Relaxed surfaces of RbCuHfS3 (Cmcm)

Miller indices refer to the conventional cell with roughly a = 3.7 Å, b = 14.7 Å, c = 9.8 Å. A slab's termination, or an adsorbate's site, needn't be the most stable one. Unless it was free, the lattice is the bulk crystal's, which may come from another functional.

A (130) slab (8 Cu, 8 Hf, 8 Rb and 24 S atoms), relaxed in r2SCAN with the first 22 atoms held:
48
Lattice="9.2603 0 0 0 9.7731 0 0 0 27.1591" pbc="T T F"
Rb 7.75 2.443 11.41
S 4.957 0.492 11.634
S 1.797 2.443 11.578
S 4.957 4.394 11.634
Hf 2.473 0 12.092
Hf 2.473 4.887 12.092
S 9.248 5.379 12.55
S 3.148 7.33 12.606
S 9.248 9.281 12.55
Rb 6.456 7.33 12.774
Cu 0.921 7.33 13.26
Cu 1.762 2.443 13.899
Rb 5.487 2.443 14.385
S 2.695 0.492 14.609
S 8.795 2.443 14.553
S 2.695 4.394 14.609
Hf 0.21 0 15.067
Hf 0.21 4.887 15.067
S 6.986 5.379 15.525
S 6.986 9.281 15.525
S 0.886 7.33 15.581
Rb 4.194 7.33 15.749
Rb 0.69 2.443 8.309
Cu 6.217 2.443 8.402
S 7.109 0.448 8.571
S 3.988 2.443 8.552
S 7.109 4.438 8.571
S 5.25 7.33 9.227
Hf 4.819 0.046 9.269
Hf 4.819 4.841 9.269
Rb 8.739 7.33 9.369
S 2.275 5.339 9.577
S 2.275 9.321 9.577
Cu 3.138 7.33 10.284
Cu 3.999 2.443 10.877
Cu 7.944 7.33 16.282
Cu 8.805 2.443 16.875
S 0.408 0.452 17.582
S 0.408 4.434 17.582
Rb 3.204 2.443 17.79
S 6.694 2.443 17.932
Hf 7.124 4.932 17.89
Hf 7.124 9.727 17.89
S 4.834 5.335 18.589
S 7.955 7.33 18.607
S 4.834 9.325 18.589
Cu 5.726 7.33 18.757
Rb 1.993 7.33 18.85

A (010) slab (4 Cu, 4 Hf, 4 Rb and 12 S atoms), relaxed in r2SCAN:
24
Lattice="3.7374 0 0 0 9.7731 0 0 0 30.8449" pbc="T T F"
Rb 0 2.443 8.368
S 1.869 0.492 10.042
S 1.869 4.395 10.042
S 0 7.33 10.867
Cu 1.869 2.443 11.252
Hf 0 4.934 11.751
Hf 0 9.726 11.751
Cu 1.869 7.33 12.246
S 0 2.443 12.597
S 1.869 5.385 13.441
S 1.869 9.274 13.441
Rb 1.869 2.443 15.308
Rb 0 7.33 15.536
S 0 0.499 17.404
S 0 4.388 17.404
S 1.869 7.33 18.248
Cu 0 2.443 18.599
Hf 1.869 0.048 19.094
Hf 1.869 4.839 19.094
Cu 0 7.33 19.593
S 1.869 2.443 19.978
S 0 5.378 20.803
S 0 9.281 20.803
Rb 1.869 7.33 22.477

A (011) slab (6 Cu, 6 Hf, 6 Rb and 18 S atoms), relaxed in r2SCAN:
36
Lattice="3.7374 0 0 0 17.6865 0 0 0 28.7021" pbc="T T F"
Cu 0 1.662 8.211
S 1.869 2.776 8.544
S 0 17.238 8.935
S 1.869 7.998 9.73
Hf 1.869 0.783 10.145
Rb 0 4.902 10.111
S 1.869 11.281 10.393
Rb 0 14.206 10.422
Hf 0 9.588 10.49
S 0 1.893 11.611
S 1.869 16.391 11.87
Cu 1.869 7.831 12.01
Cu 0 17.519 12.606
S 0 9.019 12.844
S 1.869 5.79 12.969
S 0 14.032 13.805
Rb 1.869 2.41 14.271
Hf 0 6.886 14.351
Rb 1.869 11.361 14.432
Hf 1.869 15.729 14.351
S 0 17.426 14.898
S 1.869 7.982 15.733
S 0 4.753 15.859
Cu 0 13.939 16.096
Cu 1.869 5.941 16.692
S 1.869 15.067 16.832
S 0 11.879 17.091
Hf 0 4.184 18.212
S 1.869 2.491 18.31
Rb 0 17.252 18.28
Rb 0 8.87 18.591
Hf 1.869 12.989 18.557
S 1.869 5.774 18.972
S 0 14.221 19.768
S 1.869 10.996 20.158
Cu 0 12.11 20.491

A (110) slab (6 Cu, 6 Hf, 6 Rb and 18 S atoms), relaxed in r2SCAN:
36
Lattice="7.6038 0 0 0 9.7731 0 0 0 26.5085" pbc="T T F"
S 1.18 0.417 8.29
S 1.18 4.47 8.29
Rb 2.831 7.33 8.306
Cu 0.351 2.443 8.437
S 5.976 2.443 9.48
S 7.281 7.33 9.561
Hf 6.992 0.078 9.838
Hf 6.992 4.809 9.838
Rb 2.94 2.443 10.404
S 4.673 5.349 10.98
S 4.673 9.311 10.98
Cu 5.748 7.33 11.338
Cu 6.798 2.443 11.656
S 0.391 0.52 12.013
S 0.391 4.366 12.013
Rb 2.08 7.33 12.105
S 4.946 2.443 13.039
Hf 5.767 0 13.254
Hf 5.767 4.887 13.254
S 6.588 7.33 13.47
Rb 1.85 2.443 14.403
S 3.539 5.407 14.495
S 3.539 9.253 14.495
Cu 4.735 7.33 14.852
Cu 5.786 2.443 15.17
S 6.861 0.462 15.529
S 6.861 4.424 15.529
Rb 0.99 7.33 16.105
Hf 4.542 4.964 16.67
Hf 4.542 9.695 16.67
S 4.252 2.443 16.947
S 5.558 7.33 17.028
Cu 3.579 7.33 18.072
Rb 1.099 2.443 18.203
S 2.75 5.303 18.219
S 2.75 9.356 18.219

A (010) slab (8 Cu, 8 Hf, 8 Rb and 24 S atoms), relaxed in r2SCAN:
48
Lattice="7.4747 0 0 0 9.7731 0 0 0 30.8449" pbc="T T F"
Rb 0.044 2.443 8.307
Rb 5.554 7.33 8.518
S 1.872 0.478 10.043
S 5.606 0.483 10.019
S 1.872 4.408 10.043
S 5.606 4.404 10.019
S 0.035 7.33 10.91
S 3.69 7.33 10.93
Cu 1.912 2.443 11.199
Cu 5.568 2.443 11.19
Hf 3.726 0.003 11.734
Hf 0.011 4.896 11.749
Hf 3.726 4.884 11.734
Hf 0.011 9.763 11.749
Cu 1.853 7.33 12.329
Cu 5.608 7.33 12.261
S 3.746 2.443 12.591
S 7.468 2.443 12.555
S 5.604 5.374 13.433
S 5.604 9.285 13.433
S 1.871 5.361 13.458
S 1.871 9.299 13.458
Rb 1.857 2.443 15.315
Rb 5.62 2.443 15.314
Rb 3.749 7.33 15.53
Rb 7.461 7.33 15.531
S 0.002 0.488 17.412
S 3.735 0.474 17.387
S 0.002 4.399 17.412
S 3.735 4.412 17.387
S 1.86 7.33 18.254
S 5.613 7.33 18.289
Cu 3.753 2.443 18.516
Cu 7.473 2.443 18.584
Hf 5.595 0.01 19.096
Hf 1.88 4.889 19.111
Hf 5.595 4.877 19.096
Hf 1.88 9.77 19.111
Cu 3.694 7.33 19.646
Cu 0.039 7.33 19.655
S 1.916 2.443 19.915
S 5.571 2.443 19.935
S 0 5.369 20.826
S 3.734 5.365 20.802
S 0 9.29 20.826
S 3.734 9.295 20.802
Rb 0.052 2.443 22.327
Rb 5.562 7.33 22.538
